Relaxed crystal structures

Ag3PO4 (C2/c), relaxed in r2SCAN:
{"group": "C2/c", "cell": {"a": 9.995, "b": 4.943, "c": 9.989, "beta": 116.15}, "sites": [["Ag", "4b", 0, 0.5, 0], ["Ag", "8f", 0.237, 0.9471, 0.0955], ["P", "4e", 0, 0.0084, 0.25], ["O", "8f", 0.1125, 0.188, 0.2225], ["O", "8f", 0.916, 0.8278, 0.111]]}

Cu3PO4 (C2/c), relaxed in r2SCAN:
{"group": "C2/c", "cell": {"a": 9.62, "b": 4.676, "c": 9.122, "beta": 116.7}, "sites": [["Cu", "4b", 0, 0.5, 0], ["Cu", "8f", 0.2446, 0.9505, 0.0954], ["P", "4e", 0, 0.0759, 0.25], ["O", "8f", 0.1072, 0.2743, 0.2053], ["O", "8f", 0.9004, 0.884, 0.1043]]}

Au3PO4 (C2/c), relaxed in r2SCAN:
{"group": "C2/c", "cell": {"a": 10.823, "b": 5.779, "c": 9.068, "beta": 115.93}, "sites": [["Au", "4b", 0, 0.5, 0], ["Au", "8f", 0.2484, 0.9288, 0.1043], ["P", "4e", 0, 0.1093, 0.25], ["O", "8f", 0.0902, 0.276, 0.1961], ["O", "8f", 0.9093, 0.9558, 0.1081]]}

Au3PS4 (Pmn21), relaxed in PBE:
{"group": "Pmn2_1", "cell": {"a": 8.469, "b": 8.21, "c": 6.278}, "sites": [["Au", "2a", 0, -0.0099, 0], ["Au", "4b", 0.179, 0.165, 0.384], ["P", "2a", 0, 0.7801, 0.523], ["S", "2a", 0, 0.0391, 0.6192], ["S", "2a", 0, 0.7475, 0.2005], ["S", "4b", 0.2067, 0.6737, 0.6271]]}
